Relaxed structures: P63mc ZnS(10-10) [4H polytype] on R-3m TlBiS2(01-12)

2 cells of ZnS(10-10) on 3 of TlBiS2(01-12), with [1-210] along [01-1-1]; the film is strained by +1.7% and −1.0% in the plane and −0.4% along its normal. The learned potential PET-MAD placed the film on the substrate, for up to three pairs of terminations. DFT then relaxed up to 6 Å on each side of the interface, with the rest of the substrate held and the rest of the film rigid, and the same atoms of each slab alone.

The interface (21 Bi, 90 S, 21 Tl and 48 Zn atoms), relaxed in r2SCAN+rVV10:
180
Lattice="0 7.7228 0 -12.3015 0 0 0 0 57.6" pbc="T T F"
S -8.205 6.053 7.111
S -4.104 6.053 7.111
S -0.004 6.053 7.111
Tl -8.205 0.903 8.321
Tl -4.105 0.903 8.321
Tl -0.004 0.903 8.321
Bi -10.257 5.088 8.563
Bi -6.157 5.088 8.563
Bi -2.056 5.088 8.563
S -10.255 7.155 10.189
S -6.154 7.155 10.189
S -2.054 7.155 10.189
S -8.201 3.895 10.362
S -4.101 3.895 10.362
S 0 3.895 10.362
Tl -10.248 2.239 11.924
Tl -6.148 2.239 11.924
Tl -2.047 2.239 11.924
Bi -8.201 6.008 11.974
Bi -4.101 6.008 11.974
Bi 0 6.008 11.974
S -10.251 5.01 13.589
S -6.151 5.01 13.589
S -2.05 5.01 13.589
S -8.201 0.638 13.754
S -4.101 0.638 13.754
S 0 0.638 13.754
Tl -8.201 3.368 15.361
Tl -4.101 3.368 15.361
Tl 0 3.368 15.361
Bi -10.251 7.23 15.361
Bi -6.151 7.23 15.361
Bi -2.05 7.23 15.361
S -8.201 6.099 16.969
S -4.101 6.099 16.969
S 0 6.099 16.969
S -10.251 1.727 17.134
S -6.151 1.727 17.134
S -2.05 1.727 17.134
Bi -8.201 0.596 18.741
Bi -4.101 0.596 18.741
Bi 0 0.596 18.741
Tl -10.251 4.457 18.741
Tl -6.151 4.457 18.741
Tl -2.05 4.457 18.741
S -10.251 7.187 20.349
S -6.151 7.187 20.349
S -2.05 7.187 20.349
S -8.201 2.815 20.514
S -4.101 2.815 20.514
S 0 2.815 20.514
Bi -10.251 1.684 22.122
Bi -6.151 1.684 22.122
Bi -2.05 1.684 22.122
Tl -8.201 5.546 22.122
Tl -4.101 5.546 22.122
Tl 0 5.546 22.122
S -8.201 0.553 23.73
S -4.101 0.553 23.73
S 0 0.553 23.73
S -10.251 3.904 23.894
S -6.151 3.904 23.894
S -2.05 3.904 23.894
Bi -8.223 2.702 25.463
Bi -12.277 2.793 25.496
Bi -4.114 2.756 25.459
Tl -6.118 6.445 25.64
Tl -2.074 6.421 25.642
Tl -10.278 6.472 25.722
S -6.147 1.515 26.878
S -10.35 1.575 27.049
S -1.93 1.568 27.037
S -0.052 4.837 27.422
S -4.139 4.771 27.478
S -8.178 4.752 27.582
Bi -6.181 3.235 28.876
Bi -2.022 3.406 28.853
Bi -10.096 3.329 28.959
Tl -6.21 7.147 29.362
Tl -1.729 7.38 29.39
S -3.951 1.521 29.696
S -8.261 1.716 29.795
Tl -10.222 7.299 30.017
S -0.124 2.039 30.438
S -6.266 4.552 31.786
Zn -4.062 0.993 31.947
S -6.265 0.642 32.091
Zn -4.138 4.609 32.396
Zn -0.66 2.568 32.637
S -9.404 2.694 32.85
S -9.358 6.52 32.826
S -3.111 6.624 32.787
Zn -7.136 2.625 32.886
S -3.006 2.746 32.993
Zn -7.077 6.433 32.988
Zn -0.928 6.485 33.402
Zn -9.915 0.75 33.939
S -0.035 4.498 33.9
S -0.012 0.729 33.967
Zn -9.96 4.594 33.958
S -6.197 2.654 35.102
Zn -3.915 6.561 35.098
Zn -3.884 2.675 35.173
S -6.21 6.467 35.161
S -9.258 0.726 36.188
Zn -6.94 0.725 36.174
S -3.094 0.729 36.166
Zn -0.766 0.727 36.18
Zn -6.96 4.537 36.206
S -9.275 4.596 36.194
S -3.093 4.634 36.162
Zn -0.766 4.553 36.154
S -0.027 2.643 37.243
S -0.027 6.504 37.243
Zn -10.004 2.661 37.254
Zn -10.004 6.522 37.254
S -6.177 0.713 38.381
Zn -3.853 0.728 38.37
S -6.177 4.575 38.381
Zn -3.853 4.59 38.37
Zn -0.777 2.64 39.444
S -3.098 2.659 39.444
S -3.098 6.521 39.444
Zn -0.777 6.501 39.444
Zn -6.928 2.641 39.454
S -9.249 2.661 39.455
S -9.249 6.522 39.455
Zn -6.928 6.503 39.454
Zn -10.004 0.73 40.529
S -0.027 0.712 40.517
Zn -10.004 4.592 40.529
S -0.027 4.574 40.517
Zn -3.853 2.659 41.645
Zn -3.853 6.521 41.645
S -6.177 2.644 41.655
S -6.177 6.505 41.655
S -9.249 0.73 42.729
Zn -6.928 0.711 42.728
S -3.098 0.729 42.719
Zn -0.777 0.709 42.718
S -9.249 4.591 42.729
Zn -6.928 4.572 42.728
S -3.098 4.59 42.719
Zn -0.777 4.571 42.718
S -0.027 2.643 43.791
Zn -10.004 2.661 43.803
Zn -10.004 6.522 43.803
S -0.027 6.504 43.791
S -6.177 0.713 44.93
Zn -3.853 0.728 44.919
S -6.177 4.575 44.93
Zn -3.853 4.59 44.919
Zn -6.945 2.645 45.943
Zn -6.945 6.506 45.943
Zn -0.796 2.649 45.999
S -9.267 2.652 46.021
S -3.118 2.657 45.975
S -9.267 6.513 46.021
S -3.118 6.518 45.975
Zn -0.796 6.511 45.999
Zn -10.129 0.722 47.01
Zn -10.129 4.583 47.01
S -0.11 0.719 47.126
S -0.11 4.58 47.126
S -6.135 2.65 48.159
S -6.135 6.511 48.159
Zn -3.646 2.65 48.262
Zn -3.646 6.511 48.262
Zn -7.115 0.719 48.722
Zn -7.115 4.581 48.722
S -9.288 0.721 49.301
S -9.288 4.582 49.301
S -3.252 0.719 49.376
Zn -0.974 0.716 49.449
S -3.252 4.58 49.376
Zn -0.974 4.577 49.449
Zn -10.432 2.652 49.824
Zn -10.432 6.513 49.824
S -0.182 2.647 50.487
S -0.182 6.508 50.487

The strained slab of P63mc ZnS(10-10) [4H polytype] alone (48 S and 48 Zn atoms), relaxed in r2SCAN+rVV10:
96
Lattice="0 7.7228 0 -12.3015 0 0 0 0 32" pbc="T T F"
S -6.332 0.71 6.588
S -6.332 4.572 6.588
Zn -4.284 0.712 7.271
Zn -4.284 4.573 7.271
Zn -7.123 2.641 7.623
Zn -7.123 6.502 7.623
S -9.398 2.643 7.704
S -9.398 6.505 7.704
S -3.142 2.642 7.788
S -3.142 6.504 7.788
Zn -0.963 2.64 8.349
Zn -0.963 6.501 8.349
Zn -9.788 0.713 8.821
Zn -9.788 4.574 8.821
S -12.283 0.709 8.912
S -12.283 4.571 8.912
S -6.253 2.643 9.959
S -6.253 6.504 9.959
Zn -3.978 2.644 10.086
Zn -3.978 6.506 10.086
S -9.267 0.721 11.115
Zn -6.947 0.712 11.077
S -3.106 0.714 11.07
Zn -0.776 0.706 11.13
S -9.267 4.582 11.115
Zn -6.947 4.573 11.077
S -3.106 4.575 11.07
Zn -0.776 4.567 11.13
S -0.024 2.636 12.157
Zn -10.001 2.654 12.168
Zn -10.001 6.515 12.168
S -0.024 6.497 12.157
S -6.173 0.706 13.295
Zn -3.849 0.721 13.284
S -6.173 4.568 13.295
Zn -3.849 4.583 13.284
Zn -6.924 2.634 14.368
Zn -0.774 2.633 14.358
S -9.246 2.654 14.369
S -3.095 2.652 14.359
S -9.246 6.515 14.369
Zn -6.924 6.496 14.368
S -3.095 6.514 14.359
Zn -0.774 6.494 14.358
Zn -10.001 0.723 15.443
S -0.024 0.705 15.431
Zn -10.001 4.585 15.443
S -0.024 4.567 15.431
S -6.173 2.637 16.57
Zn -3.849 2.652 16.559
S -6.173 6.498 16.57
Zn -3.849 6.513 16.559
S -9.246 0.723 17.643
Zn -6.924 0.704 17.642
S -3.095 0.722 17.633
Zn -0.774 0.702 17.632
S -9.246 4.584 17.643
Zn -6.924 4.565 17.642
S -3.095 4.583 17.633
Zn -0.774 4.564 17.632
S -0.024 2.636 18.705
Zn -10.001 2.654 18.717
Zn -10.001 6.515 18.717
S -0.024 6.497 18.705
S -6.173 0.706 19.844
Zn -3.849 0.721 19.833
S -6.173 4.568 19.844
Zn -3.849 4.583 19.833
S -9.263 2.645 20.935
Zn -6.942 2.638 20.857
S -3.115 2.65 20.89
Zn -0.792 2.642 20.914
S -9.263 6.507 20.935
Zn -6.942 6.499 20.857
S -3.115 6.511 20.89
Zn -0.792 6.504 20.914
Zn -10.126 0.715 21.924
Zn -10.126 4.576 21.924
S -0.107 0.712 22.04
S -0.107 4.573 22.04
S -6.132 2.643 23.073
S -6.132 6.505 23.073
Zn -3.643 2.643 23.176
Zn -3.643 6.504 23.176
Zn -7.112 0.712 23.637
Zn -7.112 4.574 23.637
S -9.285 0.714 24.216
S -9.285 4.575 24.216
S -3.248 0.712 24.29
S -3.248 4.573 24.29
Zn -0.97 0.709 24.363
Zn -0.97 4.57 24.363
Zn -10.429 2.645 24.738
Zn -10.429 6.506 24.738
S -0.179 2.64 25.401
S -0.179 6.501 25.401
